Relaxed point defects in BaTa2O6 (P-31m)

Each is one defect in a periodic cell, named by the atoms that it adds and removes. Nearby atoms may have rearranged, and its site needn't be the most stable one. Unless it was free, the lattice is the bulk crystal's, which may come from another functional.

Sc in place of one Ba atom (Ba7O48ScTa16, charge +1), loosely relaxed in HSE06:
72
Lattice="-5.3513 -9.2688 0 -10.7027 0 0 0 0 -11.3571" pbc="T T T"
Ba -13.324 -4.568 -11.291
Ba -8.091 -4.519 -11.307
Ba -5.4 -0.039 -11.29
O -6.397 -7.426 -9.935
O -14.416 -6.486 -9.709
O -9.106 -6.474 -9.68
O -5.896 -4.601 -9.681
O -3.755 -2.76 -9.665
O -11.763 -1.939 -9.651
O -3.185 -0.016 -9.731
O -11.771 -7.45 -9.643
O -11.255 -4.673 -9.618
O -6.418 -1.843 -9.619
O -8.547 -0.044 -9.63
O -9.047 -2.898 -9.538
Ta -8.045 -7.748 -8.631
Ta -5.307 -6.148 -8.637
Ta -2.626 -1.559 -8.565
Ta -13.394 -7.776 -8.548
Ta -10.721 -6.21 -8.516
Ta -10.709 -3.117 -8.498
Ta -5.339 -3.06 -8.509
Ta -8.04 -1.556 -8.505
O -6.934 -6.506 -7.598
O -7.416 -9.258 -7.5
O -9.604 -7.512 -7.473
O -4.32 -7.439 -7.481
O -4.746 -4.673 -7.476
O -12.309 -6.536 -7.392
O -10.186 -4.687 -7.366
O -6.926 -2.787 -7.367
O -1.625 -2.803 -7.381
O -9.659 -1.85 -7.385
O -4.257 -1.837 -7.412
O -7.511 -0.009 -7.362
Ba -8.008 -4.673 -5.757
Ba -13.327 -4.651 -5.717
Ba -10.68 -0.002 -5.745
Ba -5.394 -0.029 -5.719
O -6.499 -7.282 -3.986
O -11.807 -7.513 -3.861
O -14.441 -6.493 -3.852
O -9.127 -6.452 -3.94
O -11.282 -4.679 -3.905
O -5.897 -4.595 -3.945
O -9.028 -2.884 -3.94
O -3.634 -2.808 -3.872
O -11.688 -1.809 -3.892
O -6.35 -1.831 -3.905
O -8.625 -0.047 -3.88
O -3.217 -0.005 -3.859
Ta -8.089 -7.708 -2.902
Ta -5.333 -6.118 -2.896
Ta -10.762 -6.198 -2.77
Ta -10.65 -3.119 -2.823
Ta -5.299 -3.048 -2.786
Ta -8.017 -1.602 -2.809
Ta -2.585 -1.586 -2.753
Ta -13.382 -7.819 -2.734
O -7.278 -9.215 -1.668
O -4.436 -7.577 -1.661
O -9.625 -7.453 -1.712
O -12.369 -6.499 -1.659
O -10.168 -4.683 -1.678
O -4.784 -4.661 -1.715
O -12.288 -2.845 -1.7
O -6.903 -2.807 -1.678
O -9.569 -1.954 -1.692
O -4.227 -1.816 -1.67
O -7.433 -0.047 -1.686
O -6.876 -6.628 -1.568
Sc -6.019 -8.117 -0.474

Sc in place of one Ba atom (Ba7O48ScTa16, charge -1), relaxed in HSE06:
72
Lattice="-5.3513 -9.2688 0 -10.7027 0 0 0 0 -11.3571" pbc="T T T"
Ba -2.733 -4.684 -11.305
Ba -8.053 -4.587 -11.308
Ba -5.53 -0.003 -11.338
Sc -6.643 -9.261 -10.889
O -8.415 -9.257 -9.986
O -6.39 -7.615 -9.73
O -11.769 -7.35 -9.694
O -5.93 -4.714 -9.655
O -6.411 -1.919 -9.692
O -1.036 -1.636 -9.725
O -8.428 -0.005 -9.699
O -9.12 -6.451 -9.626
O -3.747 -6.489 -9.639
O -11.319 -4.552 -9.646
O -9.107 -2.784 -9.648
O -3.766 -2.787 -9.636
Ta -13.37 -7.728 -8.565
Ta -10.696 -6.103 -8.578
Ta -5.33 -3.164 -8.575
Ta -8.014 -1.553 -8.57
Ta -5.406 -6.283 -8.531
Ta -10.763 -2.986 -8.539
Ta -8.165 -7.895 -8.449
Ta -2.807 -1.358 -8.449
O -7.068 -9.259 -7.507
O -6.988 -6.535 -7.455
O -14.995 -7.486 -7.436
O -9.712 -7.419 -7.382
O -12.314 -6.475 -7.434
O -4.797 -4.717 -7.445
O -10.17 -4.551 -7.444
O -6.961 -2.821 -7.446
O -1.629 -2.71 -7.446
O -9.631 -1.808 -7.431
O -4.352 -1.848 -7.38
O -7.47 -0.01 -7.409
Ba -8.009 -4.63 -5.751
Ba -10.8 -9.264 -5.696
Ba -13.334 -4.628 -5.75
Ba -10.61 -0.021 -5.668
O -13.879 -9.261 -3.967
O -11.743 -7.379 -3.97
O -14.43 -6.461 -3.971
O -9.091 -2.778 -3.982
O -6.393 -1.876 -3.968
O -6.406 -7.471 -3.885
O -9.018 -6.445 -3.883
O -5.904 -4.657 -3.942
O -11.236 -4.614 -3.941
O -3.677 -2.825 -3.886
O -1.058 -1.802 -3.877
O -3.219 -0.006 -3.785
Ta -13.367 -7.712 -2.835
Ta -10.693 -6.154 -2.831
Ta -5.324 -6.213 -2.813
Ta -10.674 -3.058 -2.804
Ta -5.351 -3.118 -2.839
Ta -8.018 -1.547 -2.836
Ta -8.022 -7.699 -2.747
Ta -2.674 -1.58 -2.741
O -12.735 -9.266 -1.786
O -14.946 -7.421 -1.726
O -9.657 -7.438 -1.687
O -12.296 -6.465 -1.717
O -6.946 -6.48 -1.655
O -10.127 -4.624 -1.711
O -4.799 -4.647 -1.709
O -12.304 -2.817 -1.661
O -6.957 -2.806 -1.726
O -9.593 -1.851 -1.721
O -4.307 -1.849 -1.682
O -2.071 -0.008 -1.498

Sc in place of one Ba atom (Ba7O48ScTa16, charge -2, atomic moments summing to 0.8 μB), loosely relaxed in HSE06:
72
Lattice="-5.3513 -9.2688 0 -10.7027 0 0 0 0 -11.3571" pbc="T T T"
Ba -10.902 -9.197 -11.356
Sc -6.696 -9.148 -10.857
O -8.446 -9.174 -9.846
O -11.489 -1.434 -9.794
O -6.426 -7.478 -9.734
O -11.81 -7.341 -9.657
O -5.851 -4.645 -9.68
O -6.327 -1.865 -9.666
O -8.442 -0.02 -9.685
O -14.437 -6.489 -9.647
O -9.135 -6.421 -9.613
O -11.393 -4.555 -9.611
O -9.016 -2.886 -9.622
O -3.599 -2.866 -9.643
Ta -5.318 -6.174 -8.6
Ta -10.853 -2.961 -8.569
Ta -2.498 -1.658 -8.602
Ta -8.04 -1.6 -8.622
Ta -13.366 -7.783 -8.494
Ta -10.744 -6.072 -8.511
Ta -5.283 -3.058 -8.497
Ta -8.105 -7.697 -8.448
O -7.45 -9.232 -7.496
O -4.333 -7.495 -7.46
O -7.008 -6.431 -7.504
O -9.637 -1.761 -7.481
O -9.714 -7.487 -7.421
O -12.333 -6.479 -7.386
O -4.751 -4.683 -7.442
O -10.18 -4.611 -7.41
O -6.92 -2.812 -7.433
O -4.26 -1.85 -7.44
O -7.445 -0.019 -7.405
O -1.545 -2.655 -7.157
Ba -8.08 -4.527 -5.671
Ba -10.732 -0.129 -5.682
Ba -5.387 -0.098 -5.696
Ba -13.343 -4.613 -5.649
O -11.755 -7.415 -4.002
O -3.733 -6.466 -3.968
O -5.911 -4.669 -3.951
O -9.16 -2.776 -3.972
O -6.465 -1.916 -4.003
O -8.614 -0.01 -3.954
O -3.269 -0.013 -4.012
O -9 -6.446 -3.898
O -11.239 -4.638 -3.934
O -3.712 -2.815 -3.905
O -6.348 -7.57 -3.847
O -1.039 -1.741 -3.797
Ta -13.386 -7.722 -2.864
Ta -10.646 -6.212 -2.886
Ta -5.336 -3.095 -2.873
Ta -8.001 -7.842 -2.783
Ta -5.363 -6.204 -2.784
Ta -8.068 -1.58 -2.829
Ta -2.694 -1.46 -2.753
Ta -10.748 -3.103 -2.729
O -7.438 -0.023 -1.788
O -9.65 -7.539 -1.745
O -14.918 -7.347 -1.688
O -12.251 -6.555 -1.724
O -6.962 -6.437 -1.698
O -10.142 -4.698 -1.695
O -4.799 -4.608 -1.717
O -12.387 -2.925 -1.707
O -6.965 -2.803 -1.734
O -9.603 -1.947 -1.666
O -4.365 -1.74 -1.74
O -2.028 -0.014 -1.413
Ba -13.408 -4.821 -0.056
Ba -8.005 -4.579 -0.013

Sc in place of one Ba atom (Ba7O48ScTa16, charge -3), loosely relaxed in HSE06:
72
Lattice="-5.3513 -9.2688 0 -10.7027 0 0 0 0 -11.3571" pbc="T T T"
Sc -6.652 -9.145 -10.849
O -8.427 -9.172 -9.844
O -11.48 -1.452 -9.78
O -6.416 -7.456 -9.725
O -11.81 -7.365 -9.652
O -5.859 -4.629 -9.677
O -6.343 -1.842 -9.664
O -8.492 -0.018 -9.675
O -14.434 -6.468 -9.639
O -9.131 -6.424 -9.613
O -11.398 -4.573 -9.605
O -9.022 -2.898 -9.615
O -3.605 -2.858 -9.647
Ta -5.322 -6.155 -8.593
Ta -10.865 -2.979 -8.56
Ta -2.491 -1.662 -8.6
Ta -8.06 -1.6 -8.619
Ta -13.376 -7.78 -8.498
Ta -8.095 -7.703 -8.451
Ta -10.741 -6.088 -8.507
Ta -5.291 -3.038 -8.5
O -7.415 -9.235 -7.507
O -4.336 -7.474 -7.453
O -7.01 -6.423 -7.5
O -9.652 -1.775 -7.472
O -4.269 -1.821 -7.458
O -9.712 -7.51 -7.433
O -12.333 -6.488 -7.384
O -4.757 -4.659 -7.438
O -10.177 -4.631 -7.405
O -6.93 -2.804 -7.434
O -7.475 -0.018 -7.405
O -1.565 -2.684 -7.153
Ba -5.412 -0.097 -5.673
Ba -13.359 -4.628 -5.604
Ba -8.083 -4.522 -5.624
Ba -10.726 -0.12 -5.644
O -3.303 -0.007 -4.152
O -11.767 -7.412 -4.01
O -14.441 -6.48 -3.957
O -9.168 -2.768 -3.963
O -3.742 -2.797 -3.963
O -6.486 -1.93 -4.017
O -9.023 -6.455 -3.948
O -5.924 -4.679 -3.943
O -11.259 -4.635 -3.923
O -8.602 -0.012 -3.945
O -6.323 -7.6 -3.821
O -1.023 -1.72 -3.785
Ta -10.609 -6.228 -2.918
Ta -5.301 -3.078 -2.907
Ta -7.992 -7.948 -2.795
Ta -13.388 -7.712 -2.848
Ta -8.075 -1.594 -2.816
Ta -2.687 -1.35 -2.782
Ta -5.395 -6.202 -2.749
Ta -10.782 -3.108 -2.701
O -9.645 -7.577 -1.776
O -4.366 -1.695 -1.782
O -7.459 -0.026 -1.768
O -14.908 -7.321 -1.658
O -12.233 -6.576 -1.719
O -6.951 -6.423 -1.676
O -10.123 -4.72 -1.707
O -4.774 -4.582 -1.73
O -12.38 -2.93 -1.691
O -6.948 -2.786 -1.732
O -9.597 -1.974 -1.643
O -1.927 -0.02 -1.356
Ba -13.397 -4.822 -0.095
Ba -8.003 -4.573 -0.051
Ba -10.88 -9.199 -0.039

Sc in place of one Ba atom (Ba7O48ScTa16, atomic moments summing to 0.8 μB), loosely relaxed in HSE06:
72
Lattice="-5.3513 -9.2688 0 -10.7027 0 0 0 0 -11.3571" pbc="T T T"
Ba -13.289 -4.52 -11.319
O -6.401 -7.427 -9.894
O -11.751 -7.433 -9.663
O -14.413 -6.453 -9.715
O -9.087 -6.458 -9.664
O -5.914 -4.592 -9.678
O -3.748 -2.755 -9.653
O -3.185 -0.007 -9.706
O -11.236 -4.651 -9.617
O -11.761 -1.919 -9.63
O -6.41 -1.829 -9.62
O -8.531 -0.03 -9.646
O -9.042 -2.878 -9.534
Ta -13.384 -7.755 -8.58
Ta -8.043 -7.738 -8.598
Ta -5.314 -6.144 -8.637
Ta -10.71 -6.192 -8.519
Ta -10.699 -3.101 -8.479
Ta -5.339 -3.056 -8.515
Ta -2.626 -1.552 -8.538
Ta -8.032 -1.537 -8.504
O -6.932 -6.496 -7.569
O -7.415 -9.255 -7.473
O -9.617 -7.507 -7.463
O -4.314 -7.439 -7.51
O -4.755 -4.665 -7.474
O -12.848 -9.251 -7.378
O -12.311 -6.51 -7.417
O -10.159 -4.674 -7.366
O -6.925 -2.767 -7.366
O -1.626 -2.813 -7.372
O -9.655 -1.82 -7.385
O -4.263 -1.831 -7.402
Ba -15.994 -9.203 -5.672
Ba -13.349 -4.686 -5.686
Ba -7.971 -4.635 -5.685
Ba -5.414 -0.027 -5.663
O -14.522 -6.624 -4.095
O -11.813 -7.476 -3.898
O -6.471 -7.388 -3.919
O -9.108 -6.438 -3.95
O -11.255 -4.652 -3.946
O -5.899 -4.645 -3.894
O -9.017 -2.851 -3.948
O -3.636 -2.818 -3.891
O -6.343 -1.87 -3.919
O -11.687 -1.791 -3.884
O -8.641 -0.062 -3.878
O -3.247 -0.012 -3.844
Ta -8.095 -7.697 -2.902
Ta -13.481 -7.741 -2.774
Ta -10.792 -6.206 -2.813
Ta -5.242 -6.219 -2.807
Ta -10.621 -3.105 -2.845
Ta -5.303 -3.123 -2.824
Ta -7.975 -1.558 -2.772
Ta -2.603 -1.592 -2.745
O -9.679 -7.446 -1.731
O -12.439 -6.423 -1.729
O -10.196 -4.679 -1.695
O -4.685 -4.712 -1.718
O -12.26 -2.825 -1.701
O -6.86 -2.814 -1.666
O -9.519 -1.988 -1.671
O -4.206 -1.89 -1.656
O -7.369 -0.018 -1.745
O -7.363 -9.232 -1.63
O -4.491 -7.757 -1.605
O -6.944 -6.635 -1.531
Sc -6.102 -8.14 -0.458
Ba -8.13 -4.497 -0.003
Ba -5.388 -0.064 0.001

Cr in place of one Ta atom (Ba8CrO48Ta15, charge +1), loosely relaxed in r2SCAN:
72
Lattice="-5.3513 -9.2688 0 -10.7027 0 0 0 0 -11.3571" pbc="T T T"
O -8.565 -9.243 -9.678
O -11.804 -7.397 -9.683
O -9.104 -6.447 -9.659
O -9.077 -2.783 -9.65
O -3.738 -2.783 -9.656
O -6.423 -1.87 -9.673
O -8.589 -0.007 -9.657
O -11.28 -4.643 -9.65
O -1.085 -1.801 -9.648
O -6.335 -7.33 -9.514
O -3.868 -6.425 -9.506
O -5.873 -4.761 -9.494
Ta -13.395 -7.694 -8.661
Ta -8.013 -7.718 -8.664
Ta -10.713 -3.078 -8.651
Ta -5.378 -3.099 -8.647
Ta -10.707 -6.161 -8.433
Ta -8.046 -1.534 -8.423
Ta -2.684 -1.544 -8.432
Cr -5.358 -6.169 -8.21
O -12.905 -9.22 -7.391
O -7.502 -9.227 -7.411
O -9.576 -7.37 -7.394
O -4.444 -7.394 -7.425
O -12.35 -6.493 -7.412
O -6.862 -6.37 -7.409
O -4.765 -4.78 -7.405
O -10.191 -4.609 -7.401
O -6.949 -2.809 -7.41
O -1.6 -2.77 -7.402
O -9.651 -1.858 -7.399
O -4.301 -1.925 -7.387
Ba -10.701 -9.251 -5.683
Ba -13.256 -4.586 -5.626
Ba -8.138 -4.56 -5.627
Ba -10.744 -0.107 -5.631
O -13.954 -9.216 -3.965
O -6.388 -7.459 -3.964
O -11.751 -7.395 -3.98
O -9.059 -6.49 -3.967
O -3.73 -6.402 -3.959
O -11.181 -4.63 -3.966
O -5.976 -4.633 -3.955
O -3.773 -2.818 -3.965
O -9.12 -2.727 -3.963
O -1.097 -1.895 -3.962
O -6.441 -1.803 -3.966
O -3.224 -0.033 -3.974
Ta -8.013 -7.757 -2.859
Ta -13.371 -7.676 -2.864
Ta -5.398 -3.08 -2.86
Ta -10.669 -6.178 -2.825
Ta -5.364 -6.169 -2.843
Ta -10.7 -3.085 -2.791
Ta -2.7 -1.579 -2.826
Ta -8.05 -1.494 -2.828
O -12.825 -9.222 -1.727
O -9.628 -7.458 -1.728
O -4.264 -7.378 -1.709
O -6.953 -6.528 -1.702
O -12.291 -6.446 -1.721
O -10.089 -4.63 -1.712
O -4.87 -4.618 -1.703
O -12.345 -2.851 -1.712
O -7.003 -2.762 -1.718
O -4.319 -1.85 -1.717
O -9.675 -1.783 -1.708
O -2.126 -0.038 -1.719
Ba -5.378 -9.17 -0.004
Ba -2.753 -4.688 -0.004
Ba -7.94 -4.648 -0.003
Ba -5.364 0 -0.047

Cr in place of one Ta atom (Ba8CrO48Ta15, charge -3, atomic moments summing to 3.5 μB), loosely relaxed in r2SCAN:
72
Lattice="-5.3513 -9.2688 0 -10.7027 0 0 0 0 -11.3571" pbc="T T T"
Ba -8.097 -4.593 -11.321
Ba -13.291 -4.518 -11.297
Ba -10.768 -0.148 -11.275
Ba -5.316 -0.048 -11.318
O -13.958 -9.224 -9.651
O -11.72 -7.456 -9.653
O -11.164 -4.666 -9.658
O -9.141 -2.719 -9.655
O -1.148 -1.965 -9.655
O -6.315 -7.546 -9.614
O -9.024 -6.489 -9.645
O -3.663 -6.311 -9.622
O -6.06 -4.641 -9.609
O -3.803 -2.796 -9.647
O -6.449 -1.811 -9.638
O -3.22 -0.03 -9.634
Ta -13.492 -7.622 -8.559
Ta -7.869 -7.677 -8.527
Ta -10.67 -6.263 -8.525
Cr -5.347 -6.168 -8.537
Ta -5.394 -3.223 -8.529
Ta -10.708 -3.113 -8.487
Ta -8.008 -1.488 -8.507
Ta -2.743 -1.538 -8.486
O -4.334 -7.486 -7.454
O -12.832 -9.253 -7.398
O -9.629 -7.467 -7.403
O -12.315 -6.47 -7.412
O -6.988 -6.398 -7.424
O -10.154 -4.659 -7.381
O -4.723 -4.635 -7.433
O -6.989 -2.801 -7.392
O -1.625 -2.81 -7.372
O -9.65 -1.849 -7.378
O -4.312 -1.83 -7.38
O -2.076 -0.01 -7.395
Ba -10.725 -9.252 -5.715
Ba -16.001 -9.184 -5.701
Ba -7.997 -4.654 -5.706
Ba -2.708 -4.668 -5.739
O -3.799 -6.58 -4.157
O -11.276 -4.611 -3.978
O -3.705 -2.793 -3.979
O -11.738 -1.796 -3.957
O -8.612 -9.242 -3.938
O -11.757 -7.46 -3.94
O -6.427 -7.455 -3.935
O -9.1 -6.434 -3.95
O -5.938 -4.634 -3.93
O -9.055 -2.809 -3.943
O -6.371 -1.825 -3.949
O -8.603 -0.029 -3.932
Ta -10.75 -6.196 -2.874
Ta -10.673 -3.081 -2.856
Ta -5.332 -3.131 -2.869
Ta -2.675 -1.507 -2.855
Ta -13.489 -7.662 -2.811
Ta -8.014 -7.661 -2.795
Ta -5.241 -6.235 -2.811
Ta -7.98 -1.511 -2.801
O -12.427 -6.379 -1.767
O -4.643 -4.676 -1.772
O -12.746 -9.262 -1.734
O -7.501 -9.231 -1.694
O -4.453 -7.709 -1.709
O -9.692 -7.407 -1.708
O -7.001 -6.384 -1.737
O -10.2 -4.627 -1.716
O -6.909 -2.82 -1.705
O -12.269 -2.717 -1.703
O -9.582 -1.874 -1.685
O -4.25 -1.867 -1.712

Cr in place of one Ta atom (Ba8CrO48Ta15, charge -2, atomic moments summing to 2.7 μB), loosely relaxed in r2SCAN:
72
Lattice="-5.3513 -9.2688 0 -10.7027 0 0 0 0 -11.3571" pbc="T T T"
Ba -13.364 -4.64 -11.279
Ba -8.036 -4.625 -11.279
Ba -5.352 -0.002 -11.27
Ba -0.009 -0.008 -11.278
O -13.935 -9.25 -9.652
O -11.211 -4.643 -9.657
O -9.105 -2.754 -9.659
O -1.088 -1.869 -9.652
O -6.351 -7.518 -9.608
O -11.757 -7.428 -9.649
O -9.063 -6.476 -9.641
O -3.7 -6.379 -9.616
O -6.012 -4.648 -9.61
O -3.75 -2.818 -9.643
O -6.413 -1.825 -9.641
O -3.238 -0.009 -9.64
Ta -13.501 -7.655 -8.524
Ta -7.905 -7.658 -8.513
Ta -10.702 -6.237 -8.519
Cr -5.354 -6.187 -8.519
Ta -5.351 -3.235 -8.519
Ta -10.704 -3.09 -8.518
Ta -7.978 -1.519 -8.523
Ta -2.728 -1.519 -8.514
O -7.461 -9.254 -7.388
O -4.355 -7.516 -7.431
O -9.655 -7.442 -7.396
O -12.338 -6.482 -7.393
O -7.007 -6.383 -7.42
O -10.192 -4.647 -7.382
O -4.695 -4.649 -7.426
O -6.953 -2.816 -7.394
O -1.603 -2.765 -7.383
O -9.614 -1.879 -7.38
O -4.289 -1.827 -7.392
O -7.479 -0.009 -7.393
Ba -13.373 -4.63 -5.759
Ba -8.04 -4.634 -5.758
Ba -10.686 -0.007 -5.76
Ba -5.36 -0.005 -5.768
O -8.606 -9.268 -3.953
O -11.758 -7.439 -3.962
O -6.406 -7.449 -3.957
O -9.078 -6.453 -3.953
O -3.729 -6.458 -3.957
O -11.266 -4.633 -3.96
O -5.928 -4.637 -3.953
O -9.085 -2.801 -3.96
O -3.732 -2.809 -3.96
O -6.403 -1.826 -3.956
O -1.056 -1.823 -3.956
O -8.591 -0.001 -3.958
Ta -13.378 -7.724 -2.842
Ta -8.027 -7.724 -2.839
Ta -10.703 -6.179 -2.841
Ta -5.353 -6.183 -2.84
Ta -10.704 -3.089 -2.84
Ta -5.35 -3.095 -2.84
Ta -8.025 -1.546 -2.839
Ta -2.679 -1.546 -2.842
O -15.003 -7.455 -1.728
O -9.652 -7.447 -1.724
O -12.325 -6.462 -1.724
O -6.973 -6.462 -1.72
O -10.142 -4.635 -1.721
O -4.774 -4.639 -1.727
O -6.973 -2.815 -1.725
O -1.623 -2.808 -1.724
O -9.644 -1.833 -1.719
O -4.298 -1.831 -1.72
O -7.452 -0.001 -1.726
O -2.109 -0.002 -1.724

Cr in place of one Ta atom (Ba16CrO96Ta31, charge -1, atomic moments summing to 1.8 μB), loosely relaxed in r2SCAN:
144
Lattice="10.7027 9.2688 0 -10.7027 9.2688 0 0 9.2688 11.3571" pbc="T T T"
Ba -0.026 0.046 0.024
Ba -2.632 4.633 0.031
Ba 2.653 4.616 0.019
Ba -0.02 9.222 0.033
Ba -5.35 9.27 0.018
Ba 5.396 9.262 0.035
Ba -2.684 13.91 0.02
Ba 2.677 13.918 0.032
O 1.602 2.856 1.712
O 1.601 6.442 1.713
O -3.746 6.462 1.717
O -1.068 7.356 1.693
O 4.269 7.43 1.714
O -6.41 7.459 1.743
O -8.587 9.286 1.696
O -3.205 9.252 1.695
O 2.093 9.256 1.74
O 7.546 9.312 1.703
O -6.429 11.131 1.68
O -1.054 11.106 1.705
O 4.302 11.086 1.74
O -3.739 12.05 1.698
O 1.626 12.066 1.73
O 6.984 12.082 1.743
O -5.887 13.91 1.691
O -0.549 13.904 1.713
O 4.788 13.906 1.74
O -3.74 15.778 1.69
O 1.622 15.757 1.733
O -1.05 16.708 1.704
O -0.624 4.546 1.776
O 9.724 11.13 1.78
Cr -0.002 3.025 2.837
Ta 0.002 6.02 2.842
Ta -2.633 7.692 2.822
Ta -2.677 10.797 2.82
Ta -8.101 10.889 2.772
Ta -5.367 12.353 2.822
Ta 0 12.357 2.839
Ta -5.352 15.459 2.82
Ta 0 15.459 2.839
Ta -2.672 17.038 2.813
Ta 2.635 7.692 2.855
Ta 2.677 10.797 2.856
Ta 8.099 10.887 2.905
Ta 5.367 12.354 2.855
Ta 5.353 15.46 2.858
Ta 2.673 17.039 2.865
O 0.625 4.548 3.906
O -2.092 9.256 3.937
O -4.303 11.083 3.936
O -6.985 12.082 3.934
O -1.627 12.066 3.948
O -4.788 13.904 3.938
O -1.621 15.756 3.944
O -4.291 16.725 3.937
O 0.978 20.403 3.898
O -1.599 6.444 3.967
O -4.267 7.429 3.965
O 1.069 7.358 3.986
O 3.207 9.253 3.982
O 1.053 11.104 3.971
O 6.427 11.128 3.996
O 3.739 12.05 3.979
O 9.098 12.126 3.961
O 0.549 13.904 3.964
O 5.887 13.909 3.987
O -6.956 15.73 3.961
O 3.741 15.779 3.989
O 1.051 16.706 3.974
O -2.114 18.555 3.981
O 3.154 18.582 3.976
Ba 0.019 9.223 5.645
Ba -8.069 13.9 5.648
Ba -2.677 13.918 5.646
Ba 5.306 18.53 5.643
Ba 5.35 9.269 5.66
Ba 2.685 13.911 5.658
Ba 8.05 13.886 5.659
Ba 0.031 18.585 5.653
O -1.053 7.435 7.4
O -3.247 9.264 7.382
O 2.115 9.268 7.396
O -1.055 11.091 7.378
O 4.296 11.1 7.392
O -3.734 12.083 7.389
O 1.623 12.079 7.388
O -5.915 13.906 7.395
O -0.564 13.906 7.378
O 4.786 13.901 7.399
O -9.087 15.74 7.405
O -3.733 15.734 7.392
O 1.627 15.733 7.398
O 6.968 15.73 7.394
O -6.408 16.713 7.405
O -1.054 16.716 7.386
O 4.294 16.705 7.399
O -3.237 18.544 7.396
O 2.126 18.539 7.41
O -1.054 20.375 7.407
O 4.293 20.367 7.407
O -3.732 21.339 7.399
O 1.619 21.332 7.411
O -0.544 23.171 7.409
Ta -2.679 10.811 8.495
Ta 2.675 10.816 8.511
Ta -5.35 12.365 8.518
Ta -0.005 12.357 8.497
Ta 5.352 12.356 8.517
Ta -5.351 15.447 8.518
Ta 5.352 15.445 8.517
Ta -0.001 15.45 8.501
Ta -8.027 16.995 8.526
Ta -2.674 16.995 8.51
Ta 2.681 16.99 8.53
Ta 8.024 16.99 8.506
Ta -2.675 20.085 8.523
Ta 2.68 20.08 8.54
Ta 0.006 21.626 8.539
Ta 0.002 24.719 8.534
O 1.054 11.105 9.626
O -1.617 12.062 9.625
O 3.733 12.069 9.635
O -4.786 13.906 9.642
O 0.545 13.901 9.627
O 5.918 13.9 9.635
O -6.969 15.733 9.643
O -1.615 15.739 9.63
O 3.736 15.729 9.641
O 9.077 15.732 9.637
O -4.293 16.712 9.632
O 1.054 16.702 9.637
O 6.41 16.704 9.637
O -7.465 18.544 9.639
O -2.114 18.537 9.638
O 8.579 18.539 9.626
O -4.295 20.368 9.642
O 6.412 20.366 9.628
O -1.622 21.347 9.647
O 3.735 21.35 9.648
O -9.646 16.713 9.65
O 3.248 18.532 9.654
O 1.056 20.359 9.657
O 0.565 23.174 9.657
